Relaxed surfaces of SrAl2Ge2 (P-3m1)

Miller indices refer to the conventional cell with roughly a = 4.2 Å, c = 7.5 Å. A slab's termination, or an adsorbate's site, needn't be the most stable one. Unless it was free, the lattice is the bulk crystal's, which may come from another functional.

A (10-11) slab (10 Al, 10 Ge and 5 Sr atoms), relaxed in r2SCAN+rVV10:
25
Lattice="4.2148 0 0 2.1074 8.2855 0 0 0 30.4131" pbc="T T F"
Al 2.107 2.059 8.085
Ge 4.215 0.781 8.378
Sr 4.215 6.746 8.602
Ge 2.107 4.381 8.762
Al 4.215 3.2 9.672
Al 4.215 0.414 10.959
Ge 4.215 7.454 11.692
Sr 2.107 5.087 11.916
Ge 4.215 2.714 12.168
Al 2.107 1.489 12.906
Al 4.215 7.056 14.232
Ge 2.107 5.832 14.985
Sr 4.215 3.461 15.207
Ge 2.107 1.091 15.428
Al 2.107 8.152 16.181
Al 2.107 5.433 17.507
Ge 4.215 4.208 18.245
Sr 2.107 1.836 18.497
Ge 2.107 7.754 18.721
Al 4.215 6.509 19.454
Al 4.215 3.722 20.741
Ge 2.107 2.542 21.651
Sr 4.215 0.176 21.811
Ge 4.215 6.142 22.035
Al 2.107 4.864 22.329

A (0001) slab (8 Al, 8 Ge and 4 Sr atoms), relaxed in r2SCAN+rVV10:
20
Lattice="4.2148 0 0 0 7.3003 0 0 0 30.2763" pbc="T T F"
Sr 0 7.296 8.029
Ge 2.107 1.259 9.71
Ge 0 4.844 9.679
Al 0 2.485 10.445
Al 2.107 6.046 10.499
Al 0 4.889 12.309
Al 2.107 1.19 12.351
Ge 0 2.433 13.069
Ge 2.107 6.082 13.142
Sr 2.107 3.642 15.125
Sr 0 0.009 15.151
Ge 0 4.868 17.134
Ge 2.107 1.218 17.208
Al 0 2.46 17.925
Al 2.107 6.062 17.967
Al 2.107 1.166 19.831
Al 0 4.904 19.777
Ge 0 2.391 20.566
Ge 2.107 6.106 20.597
Sr 2.107 3.655 22.248

A (0001) slab (4 Al, 4 Ge and 2 Sr atoms), relaxed in r2SCAN+rVV10:
10
Lattice="4.2148 0 0 -2.1074 3.6501 0 0 0 28.43" pbc="T T F"
Al 2.107 1.217 7.867
Ge 0 2.433 8.253
Sr 0 0 10.486
Ge 2.107 1.217 12.522
Al 0 2.433 13.287
Al 2.107 1.217 15.143
Ge 0 2.433 15.909
Sr 0 0 17.944
Ge 2.107 1.217 20.177
Al 0 2.433 20.563

A (21-33) slab (18 Al, 18 Ge and 9 Sr atoms), relaxed in r2SCAN+rVV10:
45
Lattice="8.5493 0 0 -1.039 11.1029 0 0 0 26.3441" pbc="T T F"
Ge 0.873 6.44 7.696
Al 1.466 8.842 8.059
Sr 6.697 7.874 8.316
Ge 3.775 9.178 8.827
Ge -0.258 10.439 8.867
Al 2.84 6.819 9.144
Al 1.449 1.679 9.28
Sr 6.548 0.675 9.485
Ge 3.708 1.98 10.105
Ge -0.288 3.233 10.1
Al 0.415 5.666 10.09
Al 2.061 10.594 10.255
Sr 5.48 4.5 10.789
Ge 7.228 7.094 11.327
Al -0.646 9.568 11.285
Ge 2.682 5.809 11.447
Al 1.989 3.365 11.478
Sr 4.41 8.424 11.902
Al 7.898 2.35 12.5
Ge 6.169 10.995 12.484
Al 0.935 7.265 12.626
Ge 1.58 9.729 12.609
Sr 4.394 1.211 13.172
Ge 6.168 3.796 13.735
Al 6.813 6.26 13.718
Al 0.889 0.072 13.844
Ge 1.579 2.531 13.86
Sr 3.338 5.101 14.442
Ge 5.066 7.716 14.897
Al 5.759 10.16 14.866
Ge 0.52 6.431 15.017
Al -0.156 3.957 15.059
Sr 2.268 9.025 15.555
Al 5.687 2.932 16.089
Ge 5.079 0.442 16.239
Ge -0.513 10.292 16.244
Al 7.333 7.859 16.254
Sr 2.239 1.747 16.859
Al 7.338 0.744 17.065
Al 4.908 6.706 17.2
Ge 8.006 3.086 17.477
Ge 3.974 4.347 17.517
Sr 1.051 5.652 18.028
Al 6.282 4.683 18.285
Ge 6.875 7.086 18.649

A (10-12) slab (24 Al, 24 Ge and 12 Sr atoms), relaxed in r2SCAN+rVV10:
60
Lattice="8.4297 0 0 0 10.4221 0 0 0 31.0305" pbc="T T F"
Sr 0 0.346 7.792
Ge 2.128 2.35 8.185
Ge 6.301 2.35 8.185
Al 4.215 3.622 8.311
Al 0 3.675 8.36
Ge 4.215 5.631 9.669
Ge 0 5.698 9.712
Al 2.097 4.25 10.171
Al 6.333 4.25 10.171
Sr 2.145 7.909 10.363
Sr 6.284 7.909 10.363
Al 2.135 1.192 10.491
Al 6.295 1.192 10.491
Ge 0 10.184 10.791
Ge 4.215 10.206 10.791
Ge 2.103 2.99 12.388
Ge 6.327 2.99 12.388
Al 0 1.615 12.695
Al 4.215 1.587 12.697
Sr 0 5.315 12.915
Sr 4.215 5.297 12.896
Al 0 9.011 13.105
Al 4.215 9.056 13.102
Ge 2.117 7.625 13.452
Ge 6.313 7.625 13.452
Ge 0 0.425 14.949
Ge 4.215 0.449 14.99
Al 2.115 9.467 15.302
Al 6.315 9.467 15.302
Sr 2.109 2.752 15.515
Sr 6.321 2.752 15.515
Al 2.115 6.459 15.728
Al 6.315 6.459 15.728
Ge 4.215 5.054 16.041
Ge 0 5.079 16.081
Ge 2.117 8.3 17.578
Ge 6.313 8.3 17.578
Al 0 6.915 17.926
Al 4.215 6.87 17.928
Sr 0 0.188 18.116
Sr 4.215 0.206 18.134
Al 0 3.889 18.336
Al 4.215 3.917 18.333
Ge 2.103 2.514 18.643
Ge 6.327 2.514 18.643
Ge 0 5.741 20.239
Ge 4.215 5.719 20.24
Al 2.135 4.311 20.54
Al 6.295 4.311 20.54
Sr 2.145 8.016 20.668
Sr 6.284 8.016 20.668
Al 2.097 1.254 20.86
Al 6.333 1.254 20.86
Ge 0 10.228 21.319
Ge 4.215 10.294 21.361
Al 0 1.829 22.671
Al 4.215 1.882 22.719
Ge 2.128 3.154 22.846
Ge 6.301 3.154 22.846
Sr 0 5.158 23.238

A (11-22) slab (12 Al, 12 Ge and 6 Sr atoms), relaxed in r2SCAN+rVV10:
30
Lattice="7.3003 0 0 0 8.5493 0 0 0 26.2354" pbc="T T F"
Ge 1.236 0.844 7.651
Al 6.217 1.426 8.398
Sr 7.196 6.689 8.509
Al 1.099 2.809 9.138
Ge 6.034 3.744 9.226
Ge 4.772 8.28 9.514
Al 2.367 0.398 9.9
Sr 3.648 5.488 10.381
Al 4.899 2.01 10.846
Ge 2.484 2.681 11.242
Ge 1.185 7.215 11.367
Al 6.045 7.898 11.73
Sr 7.284 4.397 12.145
Al 1.238 0.935 12.653
Ge 6.105 1.589 13.057
Ge 4.846 6.16 13.178
Al 2.412 6.813 13.582
Sr 3.666 3.351 14.091
Al 4.905 8.399 14.506
Ge 2.466 0.533 14.868
Ge 1.166 5.067 14.994
Al 6.051 5.738 15.389
Sr 0.002 2.26 15.855
Al 1.283 7.35 16.335
Ge 6.179 8.017 16.722
Ge 4.917 4.004 17.009
Al 2.551 4.939 17.097
Sr 3.754 1.059 17.727
Al 4.733 6.322 17.837
Ge 2.414 6.904 18.585

A (12-33) slab (18 Al, 18 Ge and 9 Sr atoms), relaxed in r2SCAN+rVV10:
45
Lattice="8.5493 0 0 1.039 11.1029 0 0 0 27.0913" pbc="T T F"
Ge 5.652 8.274 7.631
Sr 8.345 7.087 8.696
Ge 5.704 1.073 8.839
Al 5.062 6.105 8.75
Al 3.693 8.376 9.114
Ge 2.739 6.07 9.602
Al 6.107 9.822 9.633
Sr 8.363 0.001 9.973
Ge 6.756 4.872 10.104
Al 3.778 1.163 10.312
Al 6.095 2.568 10.88
Ge 3.717 10.101 10.934
Sr 0.994 3.926 11.165
Ge 7.785 8.825 11.319
Al 4.462 5.202 11.377
Al 7.129 6.475 12.089
Ge 3.788 2.879 12.169
Sr 2.059 7.777 12.287
Al 5.509 9.097 12.526
Ge 7.816 1.662 12.568
Al 8.213 10.395 13.313
Ge 4.879 6.764 13.355
Sr 2.078 0.606 13.546
Ge 8.865 5.55 13.737
Al 5.531 1.919 13.779
Ge 5.928 10.652 14.523
Al 8.235 3.217 14.565
Sr 3.136 4.537 14.804
Ge 1.407 9.435 14.922
Al 6.615 5.839 15.002
Al 0.733 7.112 15.714
Ge 5.959 3.49 15.772
Sr 4.2 8.388 15.926
Ge 1.478 2.213 16.158
Al 7.649 9.746 16.211
Al 0.377 0.048 16.779
Ge 6.988 7.442 16.987
Sr 4.343 1.211 17.119
Al 7.637 2.492 17.458
Ge 2.456 6.244 17.489
Al 1.502 3.938 17.978
Ge 7.001 0.138 18.253
Al 8.682 6.209 18.341
Sr 5.399 5.227 18.395
Ge 8.092 4.04 19.461

A (10-13) slab (12 Al, 12 Ge and 6 Sr atoms), relaxed in r2SCAN+rVV10:
30
Lattice="4.2148 0 0 2.1074 13.2378 0 0 0 27.8659" pbc="T T F"
Ge 2.107 12.336 7.642
Al 2.107 0.31 8.092
Sr 2.107 7.545 8.96
Al 2.107 10.911 9.687
Ge 2.107 2.121 9.791
Ge 4.215 9.457 9.783
Al 4.215 0.614 9.931
Sr 4.215 4.136 10.884
Ge 2.107 6.356 11.814
Al 4.215 7.827 11.784
Al 4.215 10.831 12.029
Ge 2.107 12.226 11.956
Sr 2.107 1.15 12.858
Al 2.107 4.747 13.82
Ge 4.215 3.334 13.879
Al 2.107 7.791 14.046
Ge 4.215 9.205 13.986
Sr 2.107 11.388 15.008
Al 4.215 1.708 15.837
Ge 2.107 0.313 15.909
Al 4.215 4.711 16.082
Ge 2.107 6.182 16.052
Sr 4.215 8.402 16.982
Al 4.215 11.925 17.935
Ge 4.215 3.082 18.083
Ge 2.107 10.417 18.075
Al 2.107 1.627 18.179
Sr 2.107 4.993 18.906
Al 2.107 12.228 19.773
Ge 2.107 0.202 20.224

A (11-20) slab (12 Al, 12 Ge and 6 Sr atoms), relaxed in r2SCAN+rVV10:
30
Lattice="7.3003 0 0 0 7.4382 0 0 0 25.9371" pbc="T T F"
Ge 1.275 2.111 7.555
Ge 6.025 5.328 7.555
Sr 3.65 0 7.652
Al 6.233 2.906 7.956
Al 1.068 4.532 7.956
Sr 0 0 9.675
Ge 4.816 1.989 9.805
Al 2.397 2.797 9.787
Al 4.903 4.641 9.787
Ge 2.485 5.449 9.805
Ge 1.212 2.038 11.91
Al 6.08 2.797 11.908
Al 1.22 4.641 11.908
Ge 6.088 5.4 11.91
Sr 3.65 0 11.952
Sr 0 0 13.985
Ge 4.862 2.038 14.027
Al 2.43 2.797 14.029
Al 4.871 4.641 14.029
Ge 2.438 5.4 14.027
Ge 1.165 1.989 16.132
Ge 6.135 5.449 16.132
Al 6.047 2.797 16.15
Al 1.253 4.641 16.15
Sr 3.65 0 16.262
Al 2.583 2.906 17.981
Al 4.718 4.532 17.981
Sr 0 0 18.285
Ge 4.925 2.111 18.382
Ge 2.375 5.328 18.382

A (21-32) slab (32 Al, 32 Ge and 16 Sr atoms), relaxed in r2SCAN+rVV10:
80
Lattice="11.1514 0 0 4.7792 15.8669 0 0 0 25.748" pbc="T T F"
Sr 4.927 15.759 7.774
Ge 10.269 5.617 7.904
Ge 7.161 13.713 7.881
Al 9.526 12.923 8.12
Al 1.462 4.84 8.197
Ge 9.601 10.509 8.514
Ge 1.644 2.434 8.653
Sr 11.835 8.253 8.81
Sr 4.037 0.414 8.972
Al 7.398 11.551 9.038
Al 10.492 3.471 9.098
Ge 3.203 6.291 9.197
Ge 11.241 14.352 9.193
Al 13.443 13.289 9.447
Al 5.478 5.342 9.484
Ge 13.554 10.9 9.845
Ge 5.597 2.968 9.967
Sr 4.807 8.788 10.174
Al 11.135 11.776 10.17
Al 3.19 3.793 10.273
Sr 7.967 0.96 10.368
Al 9.572 5.863 10.351
Al 6.429 13.879 10.37
Ge 7.211 6.772 10.506
Ge 15.167 14.75 10.543
Ge 6.331 11.418 11.305
Ge 9.525 3.448 11.439
Sr 8.768 9.349 11.409
Al 7.141 4.335 11.548
Al 3.937 12.236 11.457
Sr 0.809 1.458 11.605
Al 2.386 6.396 11.651
Al 10.392 14.353 11.666
Ge 11.153 7.294 11.764
Ge 7.986 15.23 11.868
Ge 10.347 11.922 12.593
Ge 2.366 3.992 12.684
Al 11.138 4.905 12.812
Sr 12.743 9.825 12.809
Al 7.971 12.801 12.753
Sr 4.781 1.947 12.939
Al 6.385 6.868 12.936
Al 14.331 14.839 12.995
Ge 4.007 7.78 13.064
Ge 11.956 15.717 13.155
Ge 14.316 12.409 13.88
Ge 6.371 4.478 13.983
Al 3.986 5.377 14.097
Sr 5.563 10.314 14.143
Al 11.911 13.286 14.082
Al 10.383 7.437 14.2
Sr 8.755 2.424 14.339
Ge 7.998 8.324 14.309
Al 7.214 15.403 14.291
Ge 11.192 0.354 14.443
Ge 10.312 5 15.242
Ge 7.136 12.889 15.205
Al 7.951 5.909 15.397
Sr 9.557 10.812 15.38
Al 4.722 13.76 15.378
Al 3.182 7.979 15.475
Sr 1.566 2.984 15.574
Al 11.168 15.863 15.578
Ge 11.927 8.804 15.78
Ge 3.97 0.872 15.903
Al 12.046 6.43 16.264
Al 8.86 14.35 16.301
Ge 3.17 5.481 16.551
Al 7.032 8.301 16.65
Ge 11.061 13.287 16.555
Al 10.126 0.221 16.71
Sr 13.486 11.358 16.776
Sr 5.689 3.519 16.938
Ge 4.728 9.338 17.095
Ge 7.923 1.264 17.234
Al 4.91 6.932 17.551
Al 12.777 14.716 17.628
Ge 7.255 6.155 17.844
Ge 15.142 13.927 17.867
Sr 6.225 11.88 17.974

A (01-11) slab (10 Al, 10 Ge and 5 Sr atoms), relaxed in r2SCAN+rVV10:
25
Lattice="4.2148 0 0 -2.1074 8.2855 0 0 0 31.0901" pbc="T T F"
Ge 2.107 5.362 7.619
Al 2.107 3.378 9.009
Sr 2.107 8.116 9.014
Al 0 5.251 9.07
Ge 0 2.764 10.255
Ge 0 6.978 10.998
Al 0 4.619 12.075
Sr 2.107 1.575 12.275
Al 2.107 6.863 12.439
Ge 2.107 4.498 13.516
Ge 0 0.335 14.287
Al 2.107 6.262 15.381
Sr 0 3.216 15.545
Al 2.107 0.17 15.709
Ge 0 6.098 16.803
Ge 2.107 1.935 17.574
Al 0 7.854 18.651
Sr 2.107 4.857 18.815
Al 0 1.813 19.015
Ge 2.107 7.74 20.092
Ge 0 3.669 20.835
Al 0 1.181 22.021
Al 2.107 3.055 22.081
Sr 0 6.602 22.076
Ge 2.107 1.07 23.471

A (20-21) slab (24 Al, 24 Ge and 12 Sr atoms), relaxed in r2SCAN+rVV10:
60
Lattice="8.4297 0 0 2.1074 15.3176 0 0 0 26.035" pbc="T T F"
Sr 2.109 15.12 7.743
Al 4.196 10.674 8.164
Al 8.449 10.676 8.155
Ge 4.24 13.086 8.323
Ge 8.404 13.089 8.313
Ge 2.107 9.433 8.668
Ge 6.323 9.491 8.69
Sr 4.223 7.266 9.402
Sr 8.422 7.283 9.422
Al 6.327 12.138 9.435
Al 2.103 12.089 9.458
Al 2.128 2.595 9.899
Al 6.3 2.589 9.91
Ge 2.108 5.003 10.09
Ge 6.322 4.997 10.088
Ge 4.212 1.406 10.473
Ge 8.431 1.398 10.454
Al 4.213 4.026 11.244
Al 8.431 4.041 11.214
Sr 4.244 14.434 11.201
Sr 8.4 14.431 11.208
Al 2.113 9.673 11.265
Al 6.316 9.679 11.268
Ge 2.114 12.171 12.016
Ge 6.316 12.172 12.007
Ge 4.216 8.601 12.238
Ge 8.428 8.636 12.27
Sr 2.112 6.356 13.016
Sr 6.317 6.352 13.019
Al 4.213 11.102 12.971
Al 8.431 11.132 12.957
Al 4.216 1.606 13.064
Al 8.428 1.576 13.078
Ge 4.213 4.107 13.797
Ge 8.431 4.072 13.765
Ge 2.113 0.536 14.028
Ge 6.316 0.537 14.019
Al 2.113 3.029 14.767
Al 6.316 3.035 14.77
Al 4.217 8.682 14.791
Al 8.428 8.667 14.82
Sr 2.137 13.595 14.827
Sr 6.293 13.591 14.834
Ge 4.218 11.302 15.562
Ge 8.428 11.31 15.581
Ge 2.108 7.711 15.947
Ge 6.322 7.705 15.945
Al 2.129 10.119 16.125
Al 6.302 10.114 16.136
Al 2.103 0.57 16.6
Al 6.327 0.619 16.577
Sr 4.207 5.442 16.633
Sr 8.438 5.425 16.613
Ge 2.107 3.218 17.345
Ge 6.323 3.275 17.367
Ge 2.133 14.937 17.722
Ge 6.297 14.94 17.712
Al 4.234 2.034 17.871
Al 8.411 2.032 17.88
Sr 8.428 12.906 18.292
